Relaxed crystal structures

BaSmCo2O5 (P4/mmm), relaxed in r2SCAN+U:
{"group": "P4/mmm", "cell": {"a": 3.909, "c": 7.603}, "sites": [["Ba", "1a", 0, 0, 0], ["Sm", "1b", 0, 0, 0.5], ["Co", "2h", 0.5, 0.5, 0.2583], ["O", "1c", 0.5, 0.5, 0], ["O", "4i", 0, 0.5, 0.3076]]}

BaCo2O4 (P212121), relaxed in r2SCAN+U:
{"group": "P2_12_12_1", "cell": {"a": 5.505, "b": 8.687, "c": 9.054}, "sites": [["Ba", "4a", 0.0182, 0.0173, 0.2515], ["Co", "4a", 0.0029, 0.8049, 0.9297], ["Co", "4a", 0.0146, 0.2055, 0.9118], ["O", "4a", 0.1197, 0.0028, 0.9528], ["O", "4a", 0.1701, 0.2564, 0.7407], ["O", "4a", 0.1904, 0.2987, 0.0674], ["O", "4a", 0.2008, 0.2913, 0.4118]]}

Ba4Co6O13 (I-43m), relaxed in r2SCAN+U:
{"group": "I-43m", "cell": {"a": 9.42}, "sites": [["Ba", "8c", 0.1642, 0.1642, 0.1642], ["Co", "12d", 0.25, 0.5, 0], ["O", "24g", 0.1707, 0.1707, 0.4492], ["O", "2a", 0, 0, 0]]}

BaCo2O4 (Pmmn), relaxed in r2SCAN+U:
{"group": "Pmmn", "origin": 2, "cell": {"a": 12.08, "b": 5.736, "c": 4.984}, "sites": [["Ba", "2a", 0.25, 0.25, 0.0547], ["Ba", "2b", 0.25, 0.75, 0.6276], ["Co", "4d", 0.5, 0.5, 0.5], ["Co", "4f", 0.5022, 0.25, 0.0007], ["O", "4f", 0.421, 0.25, 0.3383], ["O", "4f", 0.5822, 0.25, 0.6737], ["O", "8g", 0.583, 0.5021, 0.166]]}

BaCo2O4 (P21/m), relaxed in HSE06:
{"group": "P2_1/m", "cell": {"a": 4.966, "b": 5.722, "c": 6.197, "beta": 104.22}, "sites": [["Ba", "2e", 0.2166, 0.25, 0.5082], ["Co", "2b", 0.5, 0, 0], ["Co", "2e", 0.9993, 0.25, 0.9963], ["O", "2e", 0.3849, 0.25, 0.1575], ["O", "2e", 0.623, 0.25, 0.8375], ["O", "4f", 0.8854, 0.0027, 0.1652]]}
